Relaxed crystal structures

Zn3Sn2O7 (Cmc21), relaxed in r2SCAN:
{"group": "Cmc2_1", "cell": {"a": 18.785, "b": 5.327, "c": 5.312}, "sites": [["Zn", "4a", 0, 0.2465, 0], ["Zn", "8b", 0.2045, 0.2764, 0.0667], ["Sn", "8b", 0.1038, 0.2473, 0.5294], ["O", "4a", 0, 0.1204, 0.6242], ["O", "8b", 0.0745, 0.4185, 0.2014], ["O", "8b", 0.1358, 0.0826, 0.8558], ["O", "8b", 0.2056, 0.3692, 0.4386]]}

Li2Zn3Sn2S8 (P-4), relaxed in r2SCAN:
{"group": "P-4", "cell": {"a": 5.4, "c": 11.16}, "sites": [["Li", "1a", 0, 0, 0], ["Li", "1c", 0.5, 0.5, 0], ["Zn", "1d", 0.5, 0.5, 0.5], ["Zn", "2g", 0, 0.5, 0.2596], ["Sn", "2g", 0, 0.5, 0.7421], ["S", "4h", 0.2548, 0.757, 0.8684], ["S", "4h", 0.7624, 0.2466, 0.3866]]}

Na2Zn3Sn2S8 (P-4), relaxed in r2SCAN:
{"group": "P-4", "cell": {"a": 5.43, "c": 12.01}, "sites": [["Na", "1a", 0, 0, 0], ["Na", "1c", 0.5, 0.5, 0], ["Zn", "1d", 0.5, 0.5, 0.5], ["Zn", "2g", 0, 0.5, 0.2781], ["Sn", "2g", 0, 0.5, 0.7236], ["S", "4h", 0.2541, 0.7566, 0.8401], ["S", "4h", 0.7615, 0.2469, 0.3954]]}

Li2ZnSnS3 (R3m), relaxed in r2SCAN:
{"group": "R3m", "cell": {"a": 3.966, "c": 30.746}, "sites": [["S", "3a", 0, 0, 0], ["Sn", "3a", 0, 0, 0.7205], ["S", "3a", 0, 0, 0.4531], ["Li", "3a", 0, 0, 0.1393], ["Zn", "3a", 0, 0, 0.5315], ["S", "3a", 0, 0, 0.2196], ["Li", "3a", 0, 0, 0.2984]]}

Li2MgZn2Sn2S8 (P-4), relaxed in r2SCAN:
{"group": "P-4", "cell": {"a": 5.401, "c": 11.438}, "sites": [["Li", "1a", 0, 0, 0], ["Li", "1c", 0.5, 0.5, 0], ["Mg", "1d", 0.5, 0.5, 0.5], ["Zn", "2g", 0, 0.5, 0.2532], ["Sn", "2g", 0, 0.5, 0.7484], ["S", "4h", 0.2556, 0.7561, 0.8718], ["S", "4h", 0.7664, 0.2415, 0.377]]}

NaLiMgZn2Sn2S8 (P-4), relaxed in r2SCAN:
{"group": "P-4", "cell": {"a": 5.42, "c": 11.845}, "sites": [["Na", "1a", 0, 0, 0], ["Li", "1c", 0.5, 0.5, 0], ["Mg", "1d", 0.5, 0.5, 0.5], ["Zn", "2g", 0, 0.5, 0.2643], ["Sn", "2g", 0, 0.5, 0.7379], ["S", "4h", 0.2687, 0.7427, 0.8561], ["S", "4h", 0.7683, 0.2386, 0.3831]]}

Na2Zn3Sn2S8 (Pc), relaxed in r2SCAN:
{"group": "Pn", "cell": {"a": 7.694, "b": 14.558, "c": 6.376, "beta": 89.96}, "sites": [["Zn", "2a", 0.25, 0.0805, 0.5], ["Sn", "2a", 0.0015, 0.1493, -0.0032], ["Zn", "2a", 0.4977, 0.1487, -0.0033], ["Sn", "2a", 0.4956, 0.3038, 0.5039], ["Zn", "2a", -0.0011, 0.3023, 0.496], ["Na", "2a", 0.2434, 0.4199, 0.9748], ["Na", "2a", 0.7465, 0.4188, 0.9758], ["S", "2a", 0.2543, 0.068, 0.8683], ["S", "2a", 0.7454, 0.0701, 0.8682], ["S", "2a", -0.0039, 0.1515, 0.377], ["S", "2a", 0.503, 0.1499, 0.3673], ["S", "2a", 0.4953, 0.2991, 0.8785], ["S", "2a", -0.0054, 0.3011, 0.8606], ["S", "2a", 0.2429, 0.3937, 0.406], ["S", "2a", 0.7508, 0.3909, 0.4041]]}

Rb2Zn3Sn2S8 (C2), relaxed in r2SCAN:
{"group": "C2", "cell": {"a": 5.403, "b": 24.883, "c": 5.404, "beta": 90}, "sites": [["Rb", "4c", 0.25, 0.25, 0.2492], ["Zn", "2a", 0, 0, 0], ["Zn", "2a", 0.5, 0.891, 0], ["Zn", "2b", 0, 0.1089, 0.5], ["Sn", "2b", 0, 0.8924, 0.5], ["Sn", "2a", 0.5, 0.1076, 0], ["S", "4c", 0.2643, 0.9492, 0.7488], ["S", "4c", 0.2513, 0.0508, 0.2642], ["S", "4c", 0.7504, 0.1661, 0.2537], ["S", "4c", 0.2536, 0.8339, 0.2497]]}

Rb2MgZn2Sn2S8 (C2), relaxed in r2SCAN:
{"group": "C2", "cell": {"a": 5.404, "b": 25.455, "c": 5.406, "beta": 90}, "sites": [["Rb", "4c", 0.25, 0.25, 0.2497], ["Mg", "2a", 0, 0, 0], ["Zn", "2a", 0.5, 0.8879, 0], ["Zn", "2b", 0, 0.1121, 0.5], ["Sn", "2b", 0, 0.8892, 0.5], ["Sn", "2a", 0.5, 0.1108, 0], ["S", "4c", 0.2681, 0.9447, 0.7437], ["S", "4c", 0.2564, 0.0553, 0.2681], ["S", "4c", 0.7515, 0.168, 0.2524], ["S", "4c", 0.2524, 0.832, 0.2485]]}

Cs2Zn3Sn2S8 (C2), relaxed in r2SCAN:
{"group": "C2", "cell": {"a": 5.455, "b": 25.443, "c": 5.455, "beta": 90.01}, "sites": [["Cs", "4c", 0.2486, 0.25, 0.2492], ["Zn", "2a", 0, 0, 0], ["Zn", "2a", 0.5, 0.8946, 0], ["Zn", "2b", 0, 0.1053, 0.5], ["Sn", "2b", 0, 0.8957, 0.5], ["Sn", "2a", 0.5, 0.1043, 0], ["S", "4c", 0.2625, 0.9508, 0.7492], ["S", "4c", 0.2508, 0.0492, 0.2623], ["S", "4c", 0.7499, 0.1607, 0.2545], ["S", "4c", 0.2539, 0.8393, 0.2496]]}

Rb2Zn3Sn2S8 (C222), relaxed in r2SCAN:
{"group": "C222", "cell": {"a": 5.42, "b": 24.882, "c": 5.389}, "sites": [["Rb", "4k", 0.25, 0.25, 0.249], ["Zn", "2a", 0, 0, 0], ["Zn", "4g", 0, 0.3907, 0], ["Sn", "4h", 0, 0.1073, 0.5], ["S", "8l", 0.2649, 0.9491, 0.7499], ["S", "8l", 0.2531, 0.8339, 0.2502]]}

Rb2Zn3Sn2S8 (Cccm), relaxed in r2SCAN:
{"group": "Cccm", "cell": {"a": 12.092, "b": 9.995, "c": 15.053}, "sites": [["Rb", "8l", 0.3992, 0.1487, 0.5], ["Zn", "4a", 0, 0, 0.25], ["Zn", "8h", 0, 0.3116, 0.25], ["Sn", "8k", 0.25, 0.25, 0.2221], ["S", "16m", 0.1203, 0.1472, 0.3271], ["S", "16m", 0.3777, 0.1106, 0.1453]]}
